Relaxed point defects in SrB2O3F2 (P31m)

Each is one defect in a periodic cell, named by the atoms that it adds and removes. Nearby atoms may have rearranged, and its site needn't be the most stable one. Unless it was free, the lattice is the bulk crystal's, which may come from another functional.

One interstitial Cu atom (B24CuF24O36Sr12, charge +1), loosely relaxed in r2SCAN:
97
Lattice="8.9124 0 -4.5779 -4.4562 7.7184 -4.5779 4.4562 7.7184 4.5779" pbc="T T T"
Sr 6.675 3.859 -6.483
Sr 4.427 7.72 -6.466
Sr 6.676 11.58 -6.484
O 8.04 1.485 -4.6
O 5.821 2.38 -4.599
O 3.937 3.854 -4.601
O 8.363 3.87 -4.553
O 1.368 5.338 -4.567
O 5.842 5.326 -4.553
O -0.936 6.113 -4.628
O 3.626 6.208 -4.564
O -2.757 7.72 -4.568
O 1.849 7.719 -4.628
O 6.164 7.72 -4.555
O 3.626 9.231 -4.566
O -0.936 9.325 -4.628
O 1.367 10.1 -4.568
O 5.842 10.114 -4.552
O 3.937 11.585 -4.6
O 8.362 11.569 -4.553
O 5.821 13.06 -4.598
O 8.04 13.954 -4.601
O 8.052 6.242 -4.502
O 8.052 9.196 -4.502
Cu -0.007 7.719 -4.445
B 6.683 1.297 -4.228
B 4.452 2.584 -4.228
B 8.872 2.58 -4.185
B 0 5.081 -4.178
B 4.471 5.121 -4.186
B 8.905 5.136 -4.153
B -2.297 6.407 -4.178
B 2.274 6.393 -4.177
B 6.668 6.429 -4.153
B -2.297 9.032 -4.177
B 2.274 9.046 -4.178
B 6.667 9.011 -4.152
B 4.471 10.317 -4.185
B 8.905 10.303 -4.153
B 0 10.358 -4.179
B 4.453 12.854 -4.228
B 8.872 12.859 -4.186
B 6.683 14.144 -4.229
F 6.675 1.29 -2.67
F 4.45 2.574 -2.67
F -0.014 5.145 -2.652
F -2.235 6.426 -2.652
F 2.224 6.439 -2.651
F -2.234 9.012 -2.651
F 2.224 9.001 -2.653
F -0.014 10.293 -2.652
F 4.451 12.866 -2.669
F 6.675 14.15 -2.67
F 8.879 2.556 -2.64
F 4.445 5.114 -2.64
F 8.915 5.125 -2.612
F 6.653 6.433 -2.612
F 6.653 9.006 -2.611
F 4.444 10.325 -2.64
F 8.915 10.313 -2.612
F 8.88 12.884 -2.641
Sr 8.905 7.72 -1.972
Sr 2.23 3.843 -1.889
Sr 6.671 3.85 -1.922
Sr 4.449 7.719 -1.906
Sr 2.23 11.596 -1.888
Sr 6.672 11.589 -1.921
Sr -0.011 7.72 -1.676
O 1.324 2.392 0.012
O 3.94 3.902 0.01
O 1.362 5.346 0.022
O 5.823 5.351 -0.021
O 8.056 6.248 -0.019
O 3.596 6.264 0.025
O 6.158 7.719 -0.021
O 10.602 7.72 -0.019
O 3.596 9.175 0.024
O 8.055 9.19 -0.019
O 1.362 10.094 0.023
O 5.822 10.089 -0.023
O 3.94 11.537 0.01
O 1.323 13.047 0.011
O 1.697 7.72 0.075
B 6.666 6.432 0.349
B 6.665 9.008 0.349
B 4.458 5.177 0.392
B 2.228 6.427 0.424
B 2.228 9.012 0.424
B 4.457 10.261 0.391
F 4.478 5.159 1.937
F 6.676 6.436 1.908
F 6.676 9.004 1.907
F 4.478 10.281 1.936
F 2.233 6.414 1.965
Sr 8.904 7.72 2.023
F 2.234 9.025 1.966
Sr 4.459 7.72 2.655

One interstitial Cu atom (B24CuF24O36Sr12, charge +3), loosely relaxed in r2SCAN:
97
Lattice="8.9124 0 -4.5779 -4.4562 7.7184 -4.5779 4.4562 7.7184 4.5779" pbc="T T T"
Sr 4.483 7.723 -7.337
Sr -0.028 7.725 -6.599
Sr 6.669 3.836 -6.544
Sr 6.669 11.61 -6.543
O 1.321 5.419 -4.66
O 2.224 7.721 -4.715
O 1.322 10.026 -4.661
O 8.062 1.506 -4.636
O 5.808 2.349 -4.624
O 8.372 3.892 -4.621
O 3.619 5.999 -4.647
O -0.865 6.267 -4.614
O 7.979 6.288 -4.561
O -2.767 7.722 -4.62
Cu 4.093 7.723 -4.599
O 5.966 7.723 -4.573
O -0.865 9.179 -4.611
O 7.981 9.157 -4.562
O 3.619 9.446 -4.646
O 8.372 11.553 -4.619
O 5.808 13.096 -4.625
O 8.061 13.939 -4.635
O 3.928 3.769 -4.549
O 5.852 5.249 -4.521
O 5.853 10.195 -4.524
O 3.927 11.673 -4.55
B 6.679 1.296 -4.252
B 6.678 14.15 -4.253
B 4.457 2.484 -4.177
B 8.903 2.623 -4.246
B -0.047 5.168 -4.198
B 8.872 5.173 -4.208
B 2.238 6.299 -4.169
B -2.228 6.428 -4.242
B -2.229 9.018 -4.242
B 2.238 9.146 -4.172
B -0.045 10.279 -4.199
B 8.873 10.271 -4.208
B 8.903 12.823 -4.245
B 4.456 12.959 -4.18
B 4.53 4.958 -4.124
B 6.635 6.368 -4.138
B 6.638 9.078 -4.137
B 4.532 10.486 -4.125
F 6.708 1.288 -2.691
F 8.897 2.601 -2.686
F 0.033 5.196 -2.687
F 8.858 5.166 -2.674
F -2.231 6.438 -2.676
F 2.25 6.434 -2.733
F -2.232 9.009 -2.675
F 2.249 9.01 -2.736
F 0.03 10.249 -2.688
F 8.856 10.279 -2.672
F 8.899 12.848 -2.684
F 6.708 14.158 -2.692
F 4.498 2.524 -2.645
F 4.442 5.093 -2.639
F 6.607 6.464 -2.646
F 6.606 8.981 -2.646
F 4.441 10.351 -2.64
F 4.499 12.92 -2.647
Sr 2.21 3.813 -1.866
Sr 6.707 3.861 -1.928
Sr 8.926 7.722 -1.91
Sr 2.208 11.631 -1.867
Sr 6.708 11.585 -1.926
Sr -0.076 7.719 -1.849
Sr 4.49 7.721 -1.61
O 1.37 2.397 -0.013
O 3.928 3.842 0.004
O 5.821 5.343 0.015
O 1.317 5.376 -0.033
O 3.575 6.201 0.03
O 8.04 6.31 0.038
O 1.728 7.722 -0.042
O 10.644 7.723 -0.042
O 8.039 9.134 0.038
O 3.576 9.243 0.029
O 1.319 10.069 -0.031
O 5.822 10.104 0.014
O 3.93 11.603 0.005
O 1.369 13.05 -0.015
O 6.111 7.723 0.126
B 4.448 5.12 0.411
B 2.195 6.431 0.384
B 6.665 6.431 0.443
B 2.196 9.013 0.383
B 6.664 9.015 0.443
B 4.448 10.325 0.41
F 4.445 5.122 1.941
F 2.183 6.437 1.915
F 2.185 9.006 1.915
F 4.446 10.325 1.94
F 6.675 6.401 1.979
F 6.678 9.044 1.979
Sr 4.424 7.724 2.572

One interstitial Cu atom (B24CuF24O36Sr12, charge -1), relaxed in r2SCAN:
97
Lattice="8.9124 0 -4.5779 -4.4562 7.7184 -4.5779 4.4562 7.7184 4.5779" pbc="T T T"
Sr 4.044 7.72 -6.675
Sr -0.055 7.72 -6.583
Sr 6.706 3.854 -6.429
Sr 6.706 11.581 -6.427
Cu 6.544 7.72 -6.034
O -0.863 6.208 -4.772
O -0.864 9.229 -4.773
O 7.956 1.487 -4.673
O 1.386 5.361 -4.658
O 1.748 7.719 -4.679
O 1.387 10.077 -4.659
O 7.956 13.95 -4.673
O 5.766 2.388 -4.634
O 3.927 3.884 -4.59
O 8.38 3.885 -4.596
O 3.625 6.231 -4.639
O 3.625 9.207 -4.64
O 3.927 11.553 -4.59
O 8.38 11.552 -4.596
O 5.766 13.049 -4.635
O -2.737 7.719 -4.526
O 5.866 5.322 -4.412
O 5.866 10.115 -4.412
B 6.596 1.292 -4.297
B 8.875 2.556 -4.309
B 0.003 5.17 -4.289
O 8.091 6.281 -4.328
B -2.236 6.372 -4.326
B 2.254 6.434 -4.271
B 2.253 9.004 -4.271
B -2.237 9.065 -4.326
O 8.092 9.156 -4.327
B 0.004 10.267 -4.29
B 8.875 12.881 -4.309
B 6.596 14.145 -4.298
B 4.414 2.592 -4.209
B 4.461 5.16 -4.169
B 4.461 10.277 -4.17
B 4.414 12.845 -4.209
B 8.935 5.133 -4.128
B 8.935 10.304 -4.126
B 6.699 6.41 -3.969
B 6.699 9.028 -3.968
O 6.117 7.719 -3.79
F -2.184 5.945 -2.938
F -2.184 9.493 -2.939
F 8.887 2.494 -2.777
F 8.886 12.944 -2.777
F 6.553 1.311 -2.718
F 4.436 2.621 -2.666
F 0.072 5.21 -2.737
F 2.261 6.447 -2.721
F 2.261 8.99 -2.722
F 0.072 10.227 -2.737
F 4.436 12.816 -2.666
F 6.553 14.125 -2.718
F 9.035 5 -2.603
F 4.372 5.172 -2.626
F 4.37 10.265 -2.627
F 9.035 10.439 -2.602
F 6.793 6.141 -2.341
F 6.794 9.296 -2.34
Sr 2.214 3.873 -1.965
Sr 8.803 7.719 -1.959
Sr 2.212 11.563 -1.963
Sr 6.69 3.789 -1.927
Sr 0.24 7.719 -1.872
Sr 4.463 7.719 -1.885
Sr 6.691 11.643 -1.927
O 1.254 2.305 -0.294
O 1.254 13.133 -0.294
O 10.535 7.719 -0.07
O 3.943 3.848 -0.046
O 5.832 5.313 0.035
O 1.371 5.355 -0.018
O 3.613 6.222 0.011
O 8.04 6.244 0.036
O 1.762 7.718 0.025
O 6.146 7.719 0.004
O 3.613 9.215 0.01
O 8.04 9.193 0.035
O 1.371 10.082 -0.017
O 5.831 10.124 0.035
O 3.943 11.59 -0.046
B 4.453 5.116 0.378
B 2.249 6.422 0.404
B 6.662 6.426 0.385
B 2.248 9.015 0.405
B 6.663 9.011 0.385
B 4.453 10.321 0.378
F 4.414 5.089 1.918
F 2.229 6.424 1.932
F 6.655 6.443 1.935
F 2.23 9.012 1.932
F 6.654 8.994 1.934
F 4.414 10.347 1.918
Sr 4.508 7.717 2.677

One interstitial Cu atom (B24CuF24O36Sr12, charge -3), loosely relaxed in r2SCAN:
97
Lattice="8.9124 0 -4.5779 -4.4562 7.7184 -4.5779 4.4562 7.7184 4.5779" pbc="T T T"
Sr 0.025 7.718 -6.7
Sr 4.081 7.717 -6.497
Sr 6.651 4.177 -6.379
Sr 6.648 11.26 -6.378
Cu 6.518 7.721 -6.05
O -2.681 7.717 -4.966
O -0.812 6.186 -4.916
O -0.812 9.249 -4.912
O 8.024 1.474 -4.722
O 5.812 2.39 -4.661
O 1.824 7.717 -4.73
O 5.813 13.047 -4.661
O 8.024 13.962 -4.722
O 8.412 3.87 -4.602
O 1.421 5.345 -4.643
O 3.664 6.207 -4.563
B -2.201 6.428 -4.557
B 6.649 6.481 -4.551
B -2.202 9.007 -4.557
O 3.664 9.229 -4.563
O 1.42 10.09 -4.642
O 8.413 11.566 -4.601
O 3.931 3.853 -4.518
B 6.652 8.956 -4.548
O 3.932 11.582 -4.52
B 6.655 1.29 -4.357
B 8.917 2.546 -4.355
B 0.02 5.175 -4.354
B 0.019 10.26 -4.352
B 8.917 12.89 -4.354
B 6.656 14.146 -4.356
B 4.478 2.574 -4.163
O 5.883 5.23 -4.193
O 8.144 6.241 -4.247
B 2.275 6.429 -4.243
B 2.275 9.006 -4.242
O 8.144 9.195 -4.242
O 5.883 10.206 -4.191
B 4.478 12.86 -4.162
B 4.482 5.123 -4.071
B 8.968 5.117 -4.108
B 4.482 10.312 -4.071
B 8.969 10.319 -4.106
O 6.255 7.717 -3.768
F -2.169 6.392 -3.125
F -2.176 9.045 -3.125
F 6.647 1.301 -2.752
F 8.967 2.436 -2.799
F -0.018 5.288 -2.772
F -0.019 10.146 -2.771
F 8.968 13.001 -2.799
F 6.648 14.134 -2.752
F 2.2 6.477 -2.721
F 2.199 8.957 -2.721
F 4.576 2.649 -2.622
F 9.084 4.909 -2.575
F 9.086 10.529 -2.574
F 4.578 12.784 -2.622
F 4.286 5.162 -2.523
F 4.285 10.273 -2.525
Sr 8.579 7.716 -2.069
Sr 2.204 3.906 -1.996
Sr 2.203 11.53 -1.994
Sr 6.716 3.944 -1.948
F 6.717 6.247 -1.9
Sr 4.734 7.717 -1.879
F 6.716 9.186 -1.899
Sr 6.717 11.488 -1.947
Sr 0.166 7.716 -1.704
O 1.324 2.363 -0.3
O 1.324 13.073 -0.3
O 3.968 3.849 -0.056
O 10.585 7.718 -0.109
O 3.97 11.586 -0.058
O 1.417 5.342 -0.014
O 1.819 7.718 0.015
O 1.417 10.094 -0.013
O 3.667 6.227 0.083
O 3.667 9.209 0.083
O 5.869 5.269 0.21
O 8.094 6.276 0.19
O 6.139 7.717 0.229
O 8.094 9.159 0.188
O 5.87 10.165 0.21
B 4.468 5.094 0.449
B 2.278 6.414 0.434
B 2.279 9.022 0.435
B 4.469 10.341 0.449
B 6.699 6.411 0.517
B 6.699 9.024 0.516
F 2.212 6.428 1.932
F 2.212 9.007 1.933
F 4.341 4.999 1.983
F 6.699 6.379 2.048
F 6.7 9.055 2.048
F 4.341 10.436 1.983
Sr 4.41 7.718 2.503

One interstitial Cu atom (B24CuF24O36Sr12, charge -2, atomic moments summing to 0.7 μB), loosely relaxed in r2SCAN:
97
Lattice="8.9124 0 -4.5779 -4.4562 7.7184 -4.5779 4.4562 7.7184 4.5779" pbc="T T T"
Sr 0.006 7.719 -6.654
Sr 4.019 7.717 -6.542
Sr 6.667 3.963 -6.435
Sr 6.665 11.473 -6.435
Cu 6.563 7.72 -6.187
O -0.824 6.201 -4.83
O -2.708 7.718 -4.769
O -0.825 9.234 -4.831
O 8.018 1.477 -4.68
O 1.799 7.718 -4.707
O 8.019 13.958 -4.678
O 5.804 2.383 -4.646
O 3.937 3.856 -4.551
O 8.405 3.872 -4.612
O 1.414 5.35 -4.64
O 3.652 6.211 -4.617
B 6.647 6.53 -4.584
B 6.647 8.907 -4.582
O 3.652 9.224 -4.617
O 1.413 10.086 -4.64
O 3.936 11.579 -4.551
O 8.405 11.564 -4.611
O 5.804 13.052 -4.646
B -2.205 6.405 -4.465
B -2.206 9.03 -4.466
O 5.883 5.274 -4.372
O 8.123 6.259 -4.389
O 8.124 9.176 -4.388
O 5.882 10.162 -4.369
B 6.645 1.286 -4.327
B 8.911 2.557 -4.322
B 0.026 5.174 -4.309
B 2.277 6.427 -4.256
B 2.277 9.008 -4.256
B 0.025 10.261 -4.309
B 8.911 12.878 -4.321
B 6.645 14.149 -4.327
B 4.465 2.58 -4.162
B 8.942 5.135 -4.156
B 8.942 10.3 -4.155
B 4.464 12.856 -4.162
B 4.488 5.138 -4.146
B 4.488 10.298 -4.145
O 6.24 7.718 -3.801
F -2.167 6.254 -3.001
F -2.169 9.181 -3.002
F 8.954 2.48 -2.768
F 8.957 12.955 -2.767
F 6.618 1.31 -2.731
F 0.026 5.268 -2.74
F 2.254 6.467 -2.722
F 2.253 8.968 -2.721
F 0.023 10.167 -2.74
F 6.618 14.126 -2.731
F 4.546 2.666 -2.618
F 9.024 4.997 -2.615
F 4.359 5.174 -2.597
F 4.356 10.26 -2.597
F 9.024 10.438 -2.613
F 4.546 12.769 -2.618
Sr 8.574 7.718 -2.053
Sr 2.24 3.898 -1.985
Sr 2.238 11.536 -1.983
Sr 6.704 3.938 -1.943
F 6.723 6.234 -1.944
Sr 4.739 7.717 -1.861
F 6.723 9.201 -1.943
Sr 6.705 11.495 -1.941
Sr 0.276 7.716 -1.75
O 1.323 2.36 -0.256
O 1.322 13.076 -0.255
O 10.587 7.718 -0.101
O 3.967 3.848 -0.026
O 1.409 5.347 -0.013
O 1.41 10.089 -0.011
O 3.968 11.587 -0.025
O 3.66 6.221 0.077
O 1.813 7.718 0.052
O 3.661 9.214 0.078
O 5.872 5.276 0.213
O 8.087 6.276 0.194
O 6.136 7.717 0.234
O 8.087 9.159 0.195
O 5.872 10.158 0.214
B 2.28 6.411 0.441
B 2.28 9.024 0.441
B 4.474 5.102 0.454
B 6.697 6.416 0.522
B 6.697 9.019 0.522
B 4.475 10.333 0.454
F 4.363 5.031 1.996
F 2.223 6.406 1.951
F 2.224 9.028 1.951
F 4.364 10.404 1.996
F 6.693 6.397 2.072
F 6.695 9.038 2.072
Sr 4.448 7.717 2.567

One interstitial Cu atom (B24CuF24O36Sr12, atomic moments summing to 0.6 μB), loosely relaxed in r2SCAN:
97
Lattice="8.9124 0 -4.5779 -4.4562 7.7184 -4.5779 4.4562 7.7184 4.5779" pbc="T T T"
Cu 4.456 7.72 -8.672
Sr 6.689 3.85 -6.478
Sr -0.012 7.721 -6.479
Sr 6.689 11.588 -6.478
Sr 4.456 7.716 -6.109
O 7.968 1.636 -4.775
O -2.569 7.719 -4.776
O 7.968 13.803 -4.775
O 5.773 2.387 -4.611
O 8.415 3.912 -4.611
O -0.821 6.194 -4.612
O -0.821 9.244 -4.611
O 8.415 11.526 -4.61
O 5.773 13.052 -4.61
O 3.913 3.865 -4.543
O 1.389 5.323 -4.543
O 5.822 5.352 -4.537
O 8.063 6.261 -4.544
O 1.721 7.719 -4.538
O 8.064 9.177 -4.542
O 1.389 10.114 -4.544
O 5.823 10.087 -4.536
O 3.913 11.573 -4.543
O 3.589 6.22 -4.427
O 6.186 7.72 -4.427
O 3.59 9.218 -4.431
B 6.649 1.312 -4.24
B 4.425 2.566 -4.198
B 8.907 2.615 -4.24
B 0.008 5.117 -4.198
B 8.933 5.169 -4.199
B -2.19 6.416 -4.241
B -2.191 9.022 -4.241
B 0.008 10.321 -4.199
B 8.934 10.27 -4.198
B 8.907 12.823 -4.24
B 4.425 12.872 -4.198
B 6.65 14.127 -4.24
B 4.456 5.122 -4.119
B 2.206 6.421 -4.119
B 6.705 6.421 -4.119
B 2.207 9.017 -4.121
B 6.705 9.018 -4.117
B 4.456 10.316 -4.119
F 6.672 1.329 -2.71
F 4.44 2.542 -2.651
F 8.881 2.604 -2.71
F -0.02 5.117 -2.651
F 8.945 5.143 -2.652
F -2.187 6.443 -2.71
F -2.187 8.994 -2.71
F -0.02 10.319 -2.652
F 8.946 10.296 -2.65
F 8.883 12.836 -2.71
F 6.673 14.111 -2.71
F 4.484 5.093 -2.582
F 2.167 6.431 -2.581
F 6.714 6.381 -2.582
F 2.169 9.006 -2.583
F 6.715 9.057 -2.58
F 4.483 10.343 -2.582
F 4.442 12.896 -2.65
Sr 2.216 3.839 -1.924
Sr 6.701 3.827 -1.902
Sr -0.037 7.719 -1.901
Sr 4.456 7.719 -1.937
Sr 8.934 7.72 -1.925
Sr 2.215 11.596 -1.925
Sr 6.702 11.609 -1.902
O 1.372 2.379 -0.038
O 3.94 3.876 -0.029
O 5.828 5.341 -0.027
O 1.385 5.351 -0.029
O 8.042 6.244 -0.027
O 3.612 6.258 -0.009
O 1.711 7.719 -0.028
O 6.141 7.719 -0.008
O 10.623 7.719 -0.039
O 3.613 9.179 -0.008
O 8.04 9.195 -0.028
O 1.386 10.087 -0.027
O 5.828 10.097 -0.027
O 3.941 11.562 -0.029
O 1.372 13.06 -0.039
B 4.46 5.147 0.352
B 2.226 6.437 0.352
B 6.681 6.429 0.353
B 2.226 9.001 0.353
B 6.68 9.009 0.352
B 4.46 10.29 0.352
F 4.464 5.146 1.899
F 2.223 6.439 1.9
F 6.679 6.425 1.9
F 2.224 8.998 1.9
F 6.68 9.013 1.9
F 4.465 10.292 1.9
Sr 4.455 7.718 2.312

One interstitial Cu atom (B24CuF24O36Sr12, charge +2, atomic moments summing to 1 μB), loosely relaxed in r2SCAN:
97
Lattice="8.9124 0 -4.5779 -4.4562 7.7184 -4.5779 4.4562 7.7184 4.5779" pbc="T T T"
Sr 4.483 7.722 -7.315
Sr 0.011 7.724 -6.553
Sr 6.666 3.853 -6.534
Sr 6.665 11.593 -6.535
O 2.009 7.723 -4.691
O 8.069 1.499 -4.636
O 5.818 2.351 -4.628
O 3.934 3.764 -4.554
O 8.38 3.885 -4.624
O 1.328 5.357 -4.608
O 3.578 6.014 -4.636
O -0.857 6.257 -4.609
O 8.001 6.268 -4.57
O -2.759 7.722 -4.623
Cu 4.144 7.723 -4.609
O 6.049 7.723 -4.573
O -0.857 9.189 -4.608
O 8.002 9.177 -4.569
O 3.578 9.432 -4.636
O 1.328 10.088 -4.608
O 8.379 11.561 -4.624
O 3.934 11.681 -4.555
O 5.817 13.094 -4.628
O 8.069 13.946 -4.637
O 5.832 5.28 -4.542
O 5.832 10.166 -4.542
B 6.683 1.295 -4.257
B 8.911 2.617 -4.253
B 8.911 12.828 -4.253
B 6.683 14.15 -4.258
B 4.461 2.493 -4.185
B 4.492 4.988 -4.152
B -0.039 5.152 -4.196
B 8.882 5.167 -4.211
B 2.204 6.343 -4.182
B -2.22 6.426 -4.248
B 6.649 6.386 -4.159
B -2.22 9.019 -4.248
B 2.204 9.102 -4.182
B 6.649 9.059 -4.159
B -0.039 10.293 -4.196
B 8.882 10.279 -4.21
B 4.492 10.457 -4.151
B 4.461 12.951 -4.185
F 6.712 1.288 -2.698
F 8.904 2.595 -2.693
F -0.004 5.184 -2.666
F 8.867 5.152 -2.671
F -2.234 6.438 -2.68
F 2.234 6.439 -2.708
F -2.233 9.006 -2.68
F 2.235 9.007 -2.708
F -0.004 10.261 -2.665
F 8.867 10.293 -2.67
F 8.906 12.851 -2.693
F 6.712 14.157 -2.698
F 4.507 2.523 -2.644
F 4.437 5.097 -2.643
F 6.627 6.45 -2.647
F 6.627 8.994 -2.647
F 4.436 10.347 -2.643
F 4.508 12.921 -2.644
Sr 2.215 3.836 -1.895
Sr 6.701 3.852 -1.901
Sr -0.056 7.721 -1.865
Sr 8.91 7.722 -1.915
Sr 2.214 11.608 -1.895
Sr 6.701 11.592 -1.901
Sr 4.486 7.722 -1.649
O 1.376 2.394 -0.025
O 3.913 3.858 0.012
O 5.819 5.348 0.016
O 1.334 5.366 -0.024
O 3.58 6.223 0.035
O 8.045 6.309 0.035
O 1.714 7.723 -0.025
O 10.65 7.722 -0.049
O 8.045 9.136 0.035
O 3.58 9.222 0.034
O 1.334 10.08 -0.021
O 5.819 10.096 0.015
O 3.914 11.587 0.012
O 1.376 13.051 -0.025
O 6.116 7.722 0.114
B 4.445 5.132 0.409
B 2.197 6.433 0.389
B 6.674 6.433 0.437
B 2.197 9.012 0.389
B 6.673 9.011 0.437
B 4.446 10.313 0.408
F 4.447 5.129 1.946
F 2.185 6.434 1.924
F 2.186 9.009 1.925
F 4.448 10.316 1.945
F 6.685 6.401 1.976
F 6.686 9.043 1.976
Sr 4.44 7.721 2.566
